Relaxed structures: P-4m2 HgCdTe2(100) [zincblende (110)] on P-4m2 InGaP2(112) [zincblende (110)]

3 cells of HgCdTe2(100) on 2 of InGaP2(112), with [011] along [11-1]; the film is strained by +0.2% and −0.5% in the plane and +0.3% along its normal. The learned potential PET-MAD placed the film on the substrate, for up to three pairs of terminations. DFT then relaxed up to 6 Å on each side of the interface, with the rest of the substrate held and the rest of the film rigid, and the same atoms of each slab alone.

The interface (15 Cd, 22 Ga, 15 Hg, 22 In, 44 P and 30 Te atoms), relaxed in r2SCAN+rVV10:
148
Lattice="0 8.0219 0 -11.2703 0 0 0 0 57.6" pbc="T T F"
P -7.092 1.657 7.002
P -1.456 1.657 7.002
P -7.317 5.893 7.157
P -1.682 5.893 7.157
In -6.013 3.819 7.665
In -0.378 3.819 7.665
Ga -6.036 7.747 7.731
Ga -0.401 7.747 7.731
In -8.452 1.778 9.178
In -2.817 1.778 9.178
P -9.868 7.706 9.221
P -4.233 7.706 9.221
Ga -8.462 5.791 9.254
Ga -2.827 5.791 9.254
P -9.857 3.874 9.399
P -4.222 3.874 9.399
P -7.05 5.732 11.202
P -1.415 5.732 11.202
Ga -5.654 3.798 11.322
Ga -0.019 3.798 11.322
In -5.652 7.838 11.327
In -0.017 7.838 11.327
P -7.087 1.892 11.351
P -1.452 1.892 11.351
P -9.861 3.742 13.217
P -4.226 3.742 13.217
Ga -8.453 1.822 13.302
Ga -2.818 1.822 13.302
In -8.453 5.833 13.302
In -2.818 5.833 13.302
P -9.861 7.925 13.387
P -4.226 7.925 13.387
P -7.044 1.762 15.222
P -1.409 1.762 15.222
In -5.635 3.854 15.307
In 0 3.854 15.307
Ga -5.635 7.865 15.307
Ga 0 7.865 15.307
P -7.044 5.945 15.392
P -1.409 5.945 15.392
P -9.861 7.805 17.228
P -4.226 7.805 17.228
In -8.453 1.875 17.312
In -2.818 1.875 17.312
Ga -8.453 5.886 17.312
Ga -2.818 5.886 17.312
P -9.861 3.966 17.397
P -4.226 3.966 17.397
P -7.044 5.826 19.233
P -1.409 5.826 19.233
Ga -5.635 3.906 19.318
Ga 0 3.906 19.318
In -5.635 7.917 19.318
In 0 7.917 19.318
P -7.044 1.987 19.403
P -1.409 1.987 19.403
P -9.861 3.846 21.238
P -4.226 3.846 21.238
Ga -8.453 1.927 21.323
Ga -2.818 1.927 21.323
In -8.453 5.938 21.323
In -2.818 5.938 21.323
P -9.861 0.007 21.408
P -4.226 0.007 21.408
P -1.454 1.861 23.25
P -7.043 1.85 23.266
In -0.039 3.937 23.286
Ga -5.622 7.97 23.313
Ga -0.032 7.986 23.328
In -5.595 3.925 23.381
P -6.997 6.038 23.369
P -1.422 6.047 23.436
Ga -8.513 6.048 25.182
P -9.904 7.944 25.244
P -9.803 4.058 25.278
P -4.201 7.875 25.268
In -2.799 1.944 25.398
In -8.386 1.971 25.425
Ga -2.816 5.937 25.377
P -4.223 4.04 25.546
In -5.998 0.054 26.994
Ga -11.166 3.995 27.169
P -7.342 5.948 27.176
P -1.158 1.963 27.349
Ga -5.905 4.087 27.265
P -1.405 5.803 27.303
In -11.105 7.779 27.487
P -7.164 2.147 27.66
Te -2.767 2.212 29.24
Hg -9.851 3.726 29.297
Hg -2.417 5.178 29.461
Te -5.296 4.926 29.811
Hg -7.437 6.702 29.758
Te -9.706 0.196 29.908
Te -5.558 0.694 31.712
Cd -2.735 0.922 31.887
Cd -10.212 6.288 31.936
Te -1.729 6.286 31.916
Cd -6.244 3.344 31.995
Te -9.067 3.73 31.984
Hg -10.155 2.272 34.187
Te -1.716 2.264 34.183
Te -5.473 4.938 34.183
Hg -2.641 4.946 34.187
Te -9.229 7.612 34.183
Hg -6.398 7.62 34.187
Te -5.449 0.929 36.498
Cd -2.624 0.922 36.495
Te -9.206 3.603 36.498
Cd -6.381 3.596 36.495
Cd -10.138 6.27 36.495
Te -1.693 6.277 36.498
Hg -10.155 2.272 38.81
Te -1.716 2.264 38.806
Te -5.473 4.938 38.806
Hg -2.641 4.946 38.81
Te -9.229 7.612 38.806
Hg -6.398 7.62 38.81
Te -5.449 0.929 41.121
Cd -2.624 0.922 41.117
Te -9.206 3.603 41.121
Cd -6.381 3.596 41.117
Cd -10.138 6.27 41.117
Te -1.693 6.277 41.121
Hg -10.155 2.272 43.433
Te -1.716 2.264 43.429
Te -5.473 4.938 43.429
Hg -2.641 4.946 43.433
Te -9.229 7.612 43.429
Hg -6.398 7.62 43.433
Te -5.449 0.929 45.743
Cd -2.624 0.922 45.74
Te -9.206 3.603 45.743
Cd -6.381 3.596 45.74
Cd -10.138 6.27 45.74
Te -1.693 6.277 45.743
Te -1.667 2.308 48.001
Te -5.424 4.982 48.001
Te -9.181 7.656 48.001
Hg -10.076 2.357 48.166
Hg -2.563 5.031 48.166
Hg -6.319 7.705 48.166
Cd -2.878 0.56 49.776
Cd -6.635 3.234 49.776
Cd -10.392 5.908 49.776
Te -5.529 0.811 50.597
Te -9.286 3.485 50.597
Te -1.772 6.159 50.597

The strained slab of P-4m2 HgCdTe2(100) [zincblende (110)] alone (15 Cd, 15 Hg and 30 Te atoms), relaxed in r2SCAN+rVV10:
60
Lattice="0 8.0219 0 -11.2703 0 0 0 0 34.56" pbc="T T F"
Te -1.816 2.17 6.679
Te -5.573 4.844 6.679
Te -9.33 7.518 6.678
Hg -10.455 1.888 7.493
Hg -2.941 4.562 7.494
Hg -6.699 7.236 7.494
Cd -2.633 0.996 9.092
Cd -6.39 3.67 9.092
Cd -10.146 6.344 9.092
Te -5.466 0.989 9.23
Te -9.222 3.663 9.23
Te -1.708 6.338 9.23
Hg -10.192 2.269 11.491
Te -1.753 2.262 11.487
Te -5.51 4.936 11.487
Hg -2.679 4.943 11.491
Te -9.267 7.61 11.487
Hg -6.436 7.617 11.491
Te -5.487 0.927 13.802
Cd -2.662 0.92 13.799
Te -9.244 3.601 13.802
Cd -6.419 3.594 13.799
Cd -10.175 6.268 13.799
Te -1.73 6.275 13.802
Hg -10.192 2.269 16.114
Te -1.753 2.262 16.11
Te -5.51 4.936 16.11
Hg -2.679 4.943 16.114
Te -9.267 7.61 16.11
Hg -6.436 7.617 16.114
Te -5.487 0.927 18.424
Cd -2.662 0.92 18.421
Te -9.244 3.601 18.424
Cd -6.419 3.594 18.421
Cd -10.175 6.268 18.421
Te -1.73 6.275 18.424
Hg -10.192 2.269 20.737
Te -1.753 2.262 20.733
Te -5.51 4.936 20.733
Hg -2.679 4.943 20.737
Te -9.267 7.61 20.733
Hg -6.436 7.617 20.737
Te -5.487 0.927 23.047
Cd -2.662 0.92 23.044
Te -9.244 3.601 23.047
Cd -6.419 3.594 23.044
Cd -10.175 6.268 23.044
Te -1.73 6.275 23.047
Te -1.705 2.306 25.305
Te -5.462 4.98 25.305
Te -9.218 7.654 25.305
Hg -10.114 2.355 25.47
Hg -2.6 5.029 25.47
Hg -6.357 7.703 25.47
Cd -2.915 0.558 27.08
Cd -6.672 3.232 27.08
Cd -10.429 5.906 27.08
Te -5.567 0.809 27.901
Te -9.323 3.483 27.901
Te -1.81 6.157 27.901

The interface (15 Cd, 22 Ga, 15 Hg, 22 In, 44 P and 30 Te atoms), relaxed in r2SCAN+rVV10:
148
Lattice="0 8.0219 0 -11.2703 0 0 0 0 57.6" pbc="T T F"
P -7.092 1.657 6.972
P -1.456 1.657 6.972
P -7.317 5.893 7.128
P -1.682 5.893 7.128
In -6.013 3.819 7.636
In -0.378 3.819 7.636
Ga -6.036 7.747 7.701
Ga -0.401 7.747 7.701
In -8.452 1.778 9.149
In -2.817 1.778 9.149
Ga -8.462 5.791 9.225
Ga -2.827 5.791 9.225
P -9.868 7.706 9.191
P -4.233 7.706 9.191
P -9.857 3.874 9.369
P -4.222 3.874 9.369
P -7.05 5.732 11.172
P -1.415 5.732 11.172
P -7.087 1.892 11.322
P -1.452 1.892 11.322
Ga -5.654 3.798 11.293
Ga -0.019 3.798 11.293
In -5.652 7.838 11.297
In -0.017 7.838 11.297
P -9.861 3.742 13.187
P -4.226 3.742 13.187
Ga -8.453 1.822 13.272
Ga -2.818 1.822 13.272
In -8.453 5.833 13.272
In -2.818 5.833 13.272
P -9.861 7.925 13.357
P -4.226 7.925 13.357
P -7.044 1.762 15.193
P -1.409 1.762 15.193
In -5.635 3.854 15.277
In 0 3.854 15.277
Ga -5.635 7.865 15.277
Ga 0 7.865 15.277
P -7.044 5.945 15.362
P -1.409 5.945 15.362
P -9.861 7.805 17.198
P -4.226 7.805 17.198
In -8.453 1.875 17.283
In -2.818 1.875 17.283
Ga -8.453 5.886 17.283
Ga -2.818 5.886 17.283
P -9.861 3.966 17.368
P -4.226 3.966 17.368
P -7.044 5.826 19.203
P -1.409 5.826 19.203
Ga -5.635 3.906 19.288
Ga 0 3.906 19.288
In -5.635 7.917 19.288
In 0 7.917 19.288
P -7.044 1.987 19.373
P -1.409 1.987 19.373
P -9.861 3.846 21.208
P -4.226 3.846 21.208
Ga -8.453 1.927 21.293
Ga -2.818 1.927 21.293
In -8.453 5.938 21.293
In -2.818 5.938 21.293
P -9.861 0.007 21.378
P -4.226 0.007 21.378
P -1.437 1.832 23.21
P -7.077 1.865 23.266
In -5.639 3.94 23.268
In -0.037 3.922 23.297
Ga -11.262 7.976 23.29
Ga -5.641 7.978 23.329
P -7.038 6.036 23.364
P -1.392 6.062 23.387
Ga -8.559 5.922 25.192
P -9.867 7.886 25.2
In -2.804 1.905 25.338
P -4.069 4.086 25.291
Ga -2.757 6.085 25.338
P -4.286 7.891 25.327
In -8.453 1.956 25.434
P -9.95 4.017 25.421
Ga -5.9 3.981 26.639
P -7.264 5.789 27.123
P -1.233 2.02 27.318
Ga -0.115 4.119 27.344
P -1.498 6.018 27.35
In -5.839 7.896 27.382
P -6.986 2.143 27.547
In -11.007 7.879 27.461
Te -2.838 1.738 29.218
Cd -7.371 4.356 29.362
Cd -2.647 6.852 29.455
Cd -9.869 0.97 29.63
Te -10.11 3.872 29.719
Te -5.439 6.698 29.949
Te -5.794 3.147 31.706
Hg -2.889 3.014 31.942
Te -1.913 5.665 31.919
Hg -6.243 0.464 31.956
Hg -10.401 5.652 31.988
Te -9.156 0.112 32.147
Cd -10.377 1.571 34.214
Te -1.931 1.563 34.217
Te -9.445 4.237 34.217
Cd -6.62 4.244 34.214
Te -5.688 6.911 34.217
Cd -2.863 6.918 34.214
Te -9.468 0.228 36.526
Hg -6.637 0.221 36.53
Te -5.711 2.902 36.526
Hg -2.88 2.895 36.53
Hg -10.393 5.569 36.53
Te -1.954 5.576 36.526
Cd -10.377 1.571 38.837
Te -1.931 1.563 38.84
Te -9.445 4.237 38.84
Cd -6.62 4.244 38.837
Te -5.688 6.911 38.84
Cd -2.863 6.918 38.837
Te -9.468 0.228 41.148
Te -5.711 2.902 41.148
Te -1.954 5.576 41.148
Hg -6.637 0.221 41.152
Hg -2.88 2.895 41.152
Hg -10.393 5.569 41.152
Cd -10.377 1.571 43.459
Te -1.931 1.563 43.463
Te -9.445 4.237 43.463
Cd -6.62 4.244 43.459
Te -5.688 6.911 43.463
Cd -2.863 6.918 43.459
Te -9.468 0.228 45.771
Hg -6.637 0.221 45.775
Te -5.711 2.902 45.771
Hg -2.88 2.895 45.775
Hg -10.393 5.569 45.775
Te -1.954 5.576 45.771
Te -1.91 1.509 48.059
Te -9.423 4.183 48.059
Te -5.666 6.857 48.059
Cd -10.345 1.498 48.156
Cd -6.588 4.172 48.156
Cd -2.831 6.846 48.156
Hg -6.9 0.599 49.803
Hg -3.143 3.273 49.803
Hg -10.657 5.947 49.803
Te -9.546 0.34 50.603
Te -5.79 3.014 50.603
Te -2.033 5.688 50.603

The strained slab of P-4m2 HgCdTe2(100) [zincblende (110)] alone (15 Cd, 15 Hg and 30 Te atoms), relaxed in r2SCAN+rVV10:
60
Lattice="0 8.0219 0 -11.2703 0 0 0 0 34.56" pbc="T T F"
Te -2.097 1.648 6.661
Te -9.612 4.322 6.664
Te -5.855 6.997 6.662
Cd -10.721 1.904 7.487
Cd -6.965 4.579 7.489
Cd -3.208 7.253 7.487
Hg -6.647 0.106 9.091
Hg -2.892 2.782 9.092
Hg -10.402 5.455 9.091
Te -9.504 0.154 9.255
Te -5.75 2.828 9.255
Te -1.991 5.502 9.255
Cd -10.456 1.549 11.51
Te -2.01 1.542 11.513
Te -9.524 4.215 11.513
Cd -6.699 4.223 11.51
Te -5.767 6.889 11.513
Cd -2.942 6.897 11.51
Te -9.547 0.207 13.821
Hg -6.716 0.199 13.825
Te -5.79 2.881 13.821
Hg -2.959 2.873 13.825
Hg -10.473 5.547 13.825
Te -2.033 5.554 13.821
Cd -10.456 1.549 16.132
Te -2.01 1.542 16.136
Te -9.524 4.215 16.136
Cd -6.699 4.223 16.132
Te -5.767 6.889 16.136
Cd -2.942 6.897 16.132
Te -9.547 0.207 18.444
Hg -6.716 0.199 18.448
Te -5.79 2.881 18.444
Hg -2.959 2.873 18.448
Hg -10.473 5.547 18.448
Te -2.033 5.554 18.444
Cd -10.456 1.549 20.755
Te -2.01 1.542 20.758
Te -9.524 4.215 20.758
Cd -6.699 4.223 20.755
Te -5.767 6.889 20.758
Cd -2.942 6.897 20.755
Te -9.547 0.207 23.067
Hg -6.716 0.199 23.071
Te -5.79 2.881 23.067
Hg -2.959 2.873 23.071
Hg -10.473 5.547 23.071
Te -2.033 5.554 23.067
Te -1.989 1.488 25.354
Te -9.502 4.162 25.354
Te -5.745 6.835 25.354
Cd -10.424 1.477 25.451
Cd -6.667 4.151 25.451
Cd -2.91 6.824 25.451
Hg -6.979 0.578 27.099
Hg -3.222 3.252 27.099
Hg -10.736 5.926 27.099
Te -9.626 0.318 27.899
Te -5.869 2.992 27.899
Te -2.112 5.666 27.899
